Relaxed structures from a DFT study of the aqueous half-reaction [VOF2(HF)(H2O)2]⁺ + H⁺ + e⁻ ⇌ [VF3(H2O)3]⁺

They can include metastable forms and fragments. Learned potentials proposed many of the starting structures.

A dissolved species (3 F, 6 H, 3 O and 1 V atoms, charge +1, doublet), relaxed in B3LYP-D4 in a continuum of water:
13
pbc="F F F"
V 0.216 -0.422 -0.101
F 1.066 -1.986 -0.116
F 0.938 0.262 1.347
F -0.751 -0.646 -1.552
O -1.258 -1.248 0.995
O -0.776 1.438 -0.117
O 1.689 0.374 -1.226
H -1.905 -0.656 1.419
H -1.037 -1.949 1.635
H -0.876 1.924 0.72
H -1.627 1.498 -0.584
H 1.717 1.343 -1.328
H 2.605 0.068 -1.091

A dissolved species (3 F, 6 H, 3 O and 1 V atoms, charge +1, doublet), relaxed in B3LYP-D4 in a continuum of water:
13
pbc="F F F"
V 0.071 -0.473 -0.099
F 0.392 -2.079 -0.796
F -0.549 0.323 -1.538
F 0.577 -0.818 1.55
O 1.946 0.094 -0.559
O -1.799 -1.054 0.386
O -0.321 1.418 0.749
H 2.383 -0.28 -1.346
H 2.165 1.043 -0.522
H -2.271 -1.671 -0.202
H -2.435 -0.37 0.665
H 0.17 1.673 1.549
H -0.329 2.194 0.163

A dissolved species (3 F, 6 H, 3 O and 1 V atoms, charge +1, doublet), relaxed in B3LYP-D4 in a continuum of water:
13
pbc="F F F"
V -0.466 -0.199 -0.115
F -2.136 -0.717 -0.456
F -0.084 -1.41 1.093
F -0.496 1.324 -0.984
O -1.117 0.922 1.502
O 0.142 -1.281 -1.652
O 1.564 0.315 0.163
H -1.036 1.89 1.433
H -0.465 -1.599 -2.346
H 1.998 0.01 0.978
H -0.759 0.677 2.374
H 1.034 -1.178 -2.03
H 1.82 1.245 0.04

A dissolved species with 12 outer waters (3 F, 30 H, 15 O and 1 V atoms, charge +1, doublet), relaxed in B3LYP-D4 in a continuum of water:
49
pbc="F F F"
V -0.401 0.195 -1.973
F 0.142 -0.008 -3.633
F -0.899 1.951 -2.122
F 0.004 -1.535 -1.495
O -2.23 -0.381 -2.376
O 1.374 0.777 -1.377
O -1.005 0.423 -0.05
H -2.61 -1.114 -1.797
H 1.485 1.757 -1.113
H -0.937 1.351 0.338
H -0.654 -0.208 0.644
H -2.974 0.281 -2.593
H 1.798 0.241 -0.623
O 3.965 -2.571 0.148
H 3.402 -3.372 0.304
H 4.712 -2.661 0.759
O 0.001 -1.225 1.775
H -0.315 -1.173 2.69
H -0.168 -2.146 1.462
O 3.03 2.02 1.668
H 3.932 2.124 2.006
H 2.953 1.085 1.353
O 1.657 3.179 -0.456
H 2.263 2.931 0.279
H 0.781 3.253 -0.015
O -4.127 1.301 -2.899
H -4.993 0.955 -2.634
H -3.937 2.053 -2.283
O 2.407 -0.432 0.672
H 2.997 -1.214 0.503
H 1.631 -0.767 1.177
O 0.782 2.396 3.201
H 1.644 2.24 2.743
H 0.58 1.563 3.654
O -0.199 -3.522 0.332
H -0.206 -2.932 -0.451
H -0.968 -4.105 0.234
O -3.165 -2.288 -0.829
H -2.582 -2.356 -0.055
H -4.038 -2.069 -0.465
O -0.695 2.81 0.995
H -1.468 3.373 1.149
H -0.246 2.685 1.876
O -3.161 3.273 -1.274
H -2.27 2.906 -1.439
H -3.328 3.106 -0.334
O 2.293 -4.708 0.493
H 2.366 -5.108 1.373
H 1.381 -4.332 0.459
